Relaxed structures: I4/mmm RbAgO(110) on P2/c GdTaO4(010)

2 cells of RbAgO(110) on 3 of GdTaO4(010), with [1-11] along [10-1]; the film is strained by +2.9% and −2.1% in the plane and −0.3% along its normal. The learned potential PET-MAD placed the film on the substrate, for up to three pairs of terminations. DFT then relaxed up to 6 Å on each side of the interface, with the rest of the substrate held and the rest of the film rigid, and the same atoms of each slab alone.

The interface (24 Ag, 24 Gd, 120 O, 24 Rb and 24 Ta atoms), relaxed in r2SCAN+rVV10:
216
Lattice="5.7599 5.2896 0 -9.663 5.2896 0 0 0 56" pbc="T T F"
O -1.125 2.881 6.989
O -8.229 5.063 6.988
O -3.088 5.063 6.988
O 2.053 5.063 6.988
O -5.646 8.17 6.989
O -0.506 8.17 6.989
Gd 0.153 1.325 7.945
Gd -4.369 6.614 7.945
Gd 0.772 6.614 7.945
Ta -7.25 3.969 8.094
Ta -2.109 3.969 8.094
Ta 3.032 3.969 8.094
O -3.481 2.725 8.832
O 1.66 2.725 8.832
O -5.875 5.21 8.835
O -0.734 5.21 8.835
O 4.407 5.21 8.835
O -2.862 8.015 8.832
O -1.086 2.581 9.64
O -8.27 5.353 9.64
O -3.129 5.353 9.64
O 2.012 5.353 9.64
O -5.608 7.87 9.64
O -0.467 7.87 9.64
Ta -2.416 1.322 10.328
Ta -6.938 6.612 10.328
Ta -1.797 6.612 10.328
Gd -4.677 3.968 10.679
Gd 0.464 3.968 10.679
Gd -4.058 9.258 10.679
O -3.6 2.136 11.51
O 1.541 2.136 11.51
O -5.756 5.798 11.511
O -0.615 5.798 11.511
O 4.526 5.798 11.511
O -2.981 7.426 11.51
O -0.925 3.185 12.403
O -8.429 4.75 12.403
O -3.288 4.75 12.403
O 1.853 4.75 12.403
O -5.447 8.474 12.403
O -0.306 8.474 12.403
Gd 0.155 1.322 13.229
Gd -4.367 6.612 13.229
Gd 0.774 6.612 13.229
Ta -7.247 3.967 13.622
Ta -2.106 3.967 13.622
Ta 3.035 3.967 13.622
O -3.44 2.689 14.34
O 1.701 2.689 14.34
O -5.913 5.245 14.34
O -0.772 5.245 14.34
O 4.369 5.245 14.34
O -2.821 7.979 14.34
O -1.082 2.6 15.014
O -8.272 5.334 15.014
O -3.131 5.334 15.014
O 2.01 5.334 15.014
O -5.604 7.89 15.014
O -0.463 7.89 15.014
Ta -2.416 1.322 15.732
Ta -6.938 6.612 15.732
Ta -1.797 6.612 15.732
Gd -4.677 3.967 16.125
Gd 0.464 3.967 16.125
Gd -4.058 9.257 16.125
O -3.597 2.105 16.951
O 1.544 2.105 16.951
O -5.756 5.829 16.951
O -0.615 5.829 16.951
O 4.526 5.829 16.951
O -2.978 7.394 16.951
O -0.925 3.185 17.865
O -8.429 4.75 17.865
O -3.288 4.75 17.865
O 1.853 4.75 17.865
O -5.447 8.474 17.865
O -0.306 8.474 17.865
Gd 0.155 1.322 18.691
Gd -4.367 6.612 18.691
Gd 0.774 6.612 18.691
Ta -7.247 3.967 19.084
Ta -2.106 3.967 19.084
Ta 3.035 3.967 19.084
O -3.44 2.689 19.802
O 1.701 2.689 19.802
O -5.913 5.245 19.802
O -0.772 5.245 19.802
O 4.369 5.245 19.802
O -2.821 7.979 19.802
O -1.082 2.6 20.476
O -8.272 5.334 20.476
O -3.131 5.334 20.476
O 2.01 5.334 20.476
O -5.604 7.89 20.476
O -0.463 7.89 20.476
Ta -2.416 1.322 21.193
Ta -6.938 6.612 21.193
Ta -1.797 6.612 21.193
Gd -4.677 3.967 21.587
Gd 0.464 3.967 21.587
Gd -4.058 9.257 21.587
O -3.597 2.105 22.413
O 1.544 2.105 22.413
O -5.756 5.829 22.413
O -0.615 5.829 22.413
O 4.526 5.829 22.413
O -2.978 7.394 22.413
O -8.403 4.763 23.345
O 1.836 4.774 23.348
O -5.473 8.46 23.346
O -0.289 8.45 23.348
O -0.919 3.195 23.395
O -3.294 4.74 23.395
Gd 0.153 1.32 24.159
Gd -4.366 6.615 24.159
Gd 0.773 6.612 24.2
Ta 2.978 3.943 24.545
Ta -7.191 3.992 24.545
Ta -2.107 3.967 24.607
O -3.365 2.587 25.234
O 1.726 2.62 25.203
O 4.337 5.244 25.197
O -5.939 5.314 25.203
O -0.848 5.347 25.234
O -2.79 7.98 25.197
O -8.325 5.354 25.997
O -5.551 7.87 25.997
O -1.046 2.655 26.115
O 1.988 5.211 26.084
O -3.167 5.279 26.115
O -0.442 8.014 26.083
Ta -6.938 6.612 26.656
Ta 3.359 6.553 26.673
Ta -1.812 6.671 26.673
Gd -4.058 9.257 26.867
Gd 0.391 3.95 27.34
Gd -4.605 3.985 27.34
O 4.519 5.674 27.827
O -2.973 7.55 27.826
O -3.484 2.118 27.881
O 1.857 2.356 27.909
O -6.071 5.579 27.909
O -0.729 5.818 27.881
O -0.008 3.611 29.683
O -4.207 4.323 29.685
Rb 0.637 0.641 29.945
Rb -4.854 7.295 29.945
Ag -6.205 3.804 30.067
Ag 1.989 4.131 30.067
Rb -2.566 2.032 30.282
Rb -1.652 5.903 30.28
O 3.942 4.596 30.383
O -2.398 8.629 30.383
Ag -0.037 3.427 31.834
Ag -4.18 4.51 31.835
Ag 3.779 4.608 32.367
Ag -2.237 8.618 32.367
O -0.215 3.223 33.887
O -4.005 4.716 33.888
Ag -5.904 3.988 34.183
Ag 1.685 3.951 34.182
Rb -2.838 2.147 34.374
O 3.595 4.682 34.393
Rb -9.093 5.792 34.375
Rb -1.381 5.792 34.375
Rb -4.79 7.436 34.374
O -2.054 8.546 34.393
Rb -0.402 3.149 37
Rb -3.815 4.79 36.998
Rb 3.896 4.79 36.998
Rb -2.353 8.439 37
Ag -6.94 6.616 37.139
Ag 0.771 6.616 37.139
O -3.061 2.054 37.156
O -8.865 5.886 37.157
O -1.154 5.886 37.157
O -5.013 7.343 37.156
Ag -3.051 2.054 39.2
Ag -8.879 5.882 39.2
Ag -1.168 5.882 39.2
Ag -5.002 7.344 39.2
O -3.065 2.058 41.243
O -8.867 5.886 41.243
O -1.155 5.886 41.243
O -5.017 7.348 41.243
Ag -6.943 6.619 41.261
Ag 0.769 6.619 41.261
Rb -0.405 3.147 41.403
Rb -3.814 4.791 41.402
Rb 3.897 4.791 41.402
Rb -2.357 8.437 41.403
Rb -2.839 2.145 44.027
Rb -9.089 5.794 44.029
Rb -1.378 5.794 44.029
Rb -4.791 7.434 44.027
O -0.178 3.241 44.185
Ag -5.964 3.971 44.168
Ag 1.747 3.971 44.168
O -4.037 4.699 44.184
O 3.675 4.699 44.184
O -2.13 8.531 44.185
Ag -0.19 3.228 46.23
Ag -4.034 4.725 46.227
Ag 3.678 4.725 46.227
Ag -2.141 8.517 46.23
O -0.175 3.213 48.275
Ag -5.974 3.985 48.298
Ag 1.737 3.985 48.298
O -4.058 4.75 48.269
O 3.653 4.75 48.269
O -2.126 8.502 48.275
Rb 0.48 0.45 48.608
Rb -2.763 2.22 48.599
Rb -1.472 5.739 48.608
Rb -4.715 7.509 48.599

The strained slab of I4/mmm RbAgO(110) alone (24 Ag, 24 O and 24 Rb atoms), relaxed in r2SCAN+rVV10:
72
Lattice="5.7599 5.2896 0 -9.663 5.2896 0 0 0 32" pbc="T T F"
Rb 0.471 0.446 6.663
Rb -2.763 2.222 6.668
Rb -1.48 5.734 6.66
Rb -4.715 7.512 6.667
O -0.172 3.214 6.919
Ag -5.977 3.98 6.913
Ag 1.734 3.981 6.913
O -4.071 4.745 6.919
O 3.641 4.746 6.919
O -2.123 8.503 6.919
Ag -0.179 3.224 8.965
Ag -4.057 4.727 8.965
Ag 3.654 4.727 8.965
Ag -2.13 8.513 8.966
O -0.177 3.231 11.01
Ag -5.97 3.97 11.034
Ag 1.741 3.97 11.034
O -4.052 4.71 11.009
O 3.66 4.71 11.009
O -2.128 8.521 11.01
Rb -2.842 2.148 11.162
Rb -9.096 5.793 11.163
Rb -1.385 5.793 11.163
Rb -4.793 7.438 11.162
Rb -0.405 3.151 13.789
Rb -3.819 4.791 13.787
Rb 3.893 4.791 13.787
Rb -2.357 8.441 13.789
O -3.064 2.055 13.944
O -8.869 5.888 13.946
O -1.157 5.888 13.946
Ag -6.944 6.618 13.928
Ag 0.768 6.618 13.928
O -5.016 7.345 13.944
Ag -3.054 2.056 15.989
Ag -8.883 5.884 15.989
Ag -1.171 5.884 15.989
Ag -5.006 7.346 15.989
O -3.068 2.06 18.032
O -8.87 5.888 18.032
O -1.159 5.888 18.032
Ag -6.946 6.62 18.05
Ag 0.765 6.62 18.05
O -5.02 7.349 18.032
Rb -0.409 3.149 18.192
Rb -3.818 4.793 18.191
Rb 3.894 4.793 18.191
Rb -2.36 8.438 18.192
Rb -2.843 2.147 20.816
Rb -9.093 5.796 20.817
Rb -1.381 5.796 20.817
Rb -4.794 7.436 20.816
O -0.182 3.243 20.974
Ag -5.968 3.973 20.957
Ag 1.744 3.973 20.957
O -4.04 4.7 20.973
O 3.671 4.7 20.973
O -2.133 8.533 20.974
Ag -0.193 3.229 23.019
Ag -4.037 4.727 23.016
Ag 3.675 4.727 23.016
Ag -2.145 8.519 23.019
O -0.178 3.214 25.064
Ag -5.978 3.987 25.087
Ag 1.734 3.987 25.087
O -4.062 4.752 25.058
O 3.65 4.752 25.058
O -2.13 8.504 25.064
Rb 0.476 0.451 25.397
Rb -2.767 2.222 25.387
Rb -1.475 5.741 25.397
Rb -4.718 7.511 25.387
